Relaxed point defects in NbTa3Si2 (Fmm2)

Each is one defect in a periodic cell, named by the atoms that it adds and removes. Nearby atoms may have rearranged, and its site needn't be the most stable one. Unless it was free, the lattice is the bulk crystal's, which may come from another functional.

One Ta vacancy (Nb8Si16Ta23), relaxed in r2SCAN:
47
Lattice="5.0592 0 8.7325 5.0592 0 -8.7325 -5.0592 8.7349 0" pbc="T T T"
Nb 5.059 0 -7.29
Nb 2.53 4.367 -7.303
Si 3.794 2.179 -6.534
Si 1.266 6.556 -6.534
Ta 5.059 1.433 -4.367
Ta 2.537 2.952 -4.353
Ta 2.522 5.783 -4.353
Ta 0 7.302 -4.367
Nb 2.574 0 -2.904
Nb 7.545 0 -2.904
Nb 5.059 4.321 -2.928
Nb 0 4.414 -2.928
Si 1.264 2.19 -2.195
Si 3.795 6.545 -2.195
Si 3.825 2.117 -2.128
Si 6.293 2.117 -2.128
Si -1.234 6.618 -2.128
Si 1.234 6.618 -2.128
Ta 2.53 4.367 -1.444
Ta 2.509 1.421 0.006
Ta 7.609 1.421 0.006
Ta 0 2.926 0.003
Ta 5.059 3.014 0.025
Ta 0 5.721 0.025
Ta 5.059 5.809 0.003
Ta -2.55 7.314 0.006
Ta 2.55 7.314 0.006
Nb 5.059 0 1.267
Nb 2.53 4.367 1.43
Si 1.266 2.179 2.198
Si 3.797 2.175 2.17
Si 6.321 2.175 2.17
Si -1.262 6.56 2.17
Si 1.262 6.56 2.17
Si 3.794 6.556 2.198
Ta 2.576 0 2.97
Ta 7.542 0 2.97
Ta 0 4.384 2.964
Ta 5.059 4.351 2.964
Ta 5.059 1.425 4.357
Ta 2.522 2.952 4.38
Ta 2.537 5.783 4.38
Ta 0 7.309 4.357
Si 3.795 2.19 6.538
Si 1.264 6.545 6.538
Ta 5.059 0 7.292
Ta 2.53 4.367 7.288

One Nb vacancy (Nb7Si16Ta24), relaxed in r2SCAN:
47
Lattice="5.0592 0 8.7325 5.0592 0 -8.7325 -5.0592 8.7349 0" pbc="T T T"
Nb 2.53 4.367 -7.267
Si 3.824 2.115 -6.599
Si 1.235 6.62 -6.599
Ta 5.059 1.428 -4.368
Ta 2.537 2.953 -4.381
Ta 2.522 5.782 -4.381
Ta 0 7.307 -4.368
Nb 2.485 0 -2.943
Nb 7.633 0 -2.943
Nb 0 4.355 -2.939
Nb 5.059 4.38 -2.939
Si 1.261 2.175 -2.174
Si 3.792 2.177 -2.196
Si 6.326 2.177 -2.196
Si -1.267 6.557 -2.196
Si 1.267 6.557 -2.196
Si 3.798 6.56 -2.174
Ta 5.059 0 -1.411
Ta 2.53 4.367 -1.404
Ta 2.537 1.418 -0.006
Ta 7.581 1.418 -0.006
Ta 5.059 2.929 -0.007
Ta 0 3 -0.025
Ta 5.059 5.735 -0.025
Ta 0 5.806 -0.007
Ta -2.522 7.317 -0.006
Ta 2.522 7.317 -0.006
Nb 5.059 0 1.463
Nb 2.53 4.367 1.465
Si 1.235 2.115 2.133
Si 3.824 6.62 2.133
Si 3.794 2.19 2.192
Si 6.325 2.19 2.192
Si -1.266 6.544 2.192
Si 1.266 6.544 2.192
Ta 2.488 0 2.934
Ta 7.631 0 2.934
Ta 0 4.321 2.952
Ta 5.059 4.414 2.952
Ta 5.059 1.425 4.368
Ta 2.522 2.953 4.351
Ta 2.537 5.782 4.351
Ta 0 7.31 4.368
Si 3.798 2.175 6.559
Si 1.261 6.56 6.559
Ta 2.53 4.367 7.328
Ta 5.059 0 7.48

One Si vacancy (Nb8Si15Ta24), relaxed in r2SCAN:
47
Lattice="5.0592 0 8.7325 5.0592 0 -8.7325 -5.0592 8.7349 0" pbc="T T T"
Nb 5.1 0.059 -7.283
Nb 2.526 4.375 -7.291
Si 3.825 2.185 -6.552
Si 1.264 6.572 -6.547
Ta 5.092 1.438 -4.42
Ta 2.525 2.939 -4.365
Ta 2.525 5.781 -4.36
Ta -0.003 7.321 -4.362
Nb 0.002 4.373 -2.938
Nb 5.056 4.374 -2.942
Nb -2.532 8.73 -2.938
Nb 2.532 8.728 -2.942
Si 1.265 2.184 -2.168
Si 3.796 2.169 -2.186
Si 6.324 2.184 -2.203
Si 1.264 6.55 -2.18
Si -1.265 6.551 -2.18
Si 3.794 6.551 -2.181
Ta 2.532 4.368 -1.399
Ta 0.004 8.731 -1.401
Ta 2.499 1.437 0.043
Ta 7.586 1.429 -0.007
Ta 0.03 2.93 0.043
Ta 5.062 2.939 -0.007
Ta -0.003 5.782 -0.001
Ta 5.062 5.782 -0.003
Ta -2.526 7.32 -0.001
Ta 2.527 7.32 -0.003
Nb 2.489 4.308 1.449
Nb 0.003 8.727 1.441
Si 3.764 2.183 2.181
Si 6.324 2.184 2.181
Si 1.265 6.53 2.186
Si -1.265 6.551 2.205
Si 3.794 6.551 2.168
Ta 2.487 0.063 2.944
Ta 0.042 4.304 2.944
Ta 5.06 4.372 2.95
Ta 2.529 8.73 2.95
Ta 2.497 2.929 4.313
Ta 5.064 1.429 4.368
Ta 2.533 5.782 4.37
Ta 0.004 7.321 4.372
Si 3.793 2.198 6.546
Si 1.265 6.553 6.552
Ta 5.056 -0.001 7.333
Ta 2.525 4.371 7.332
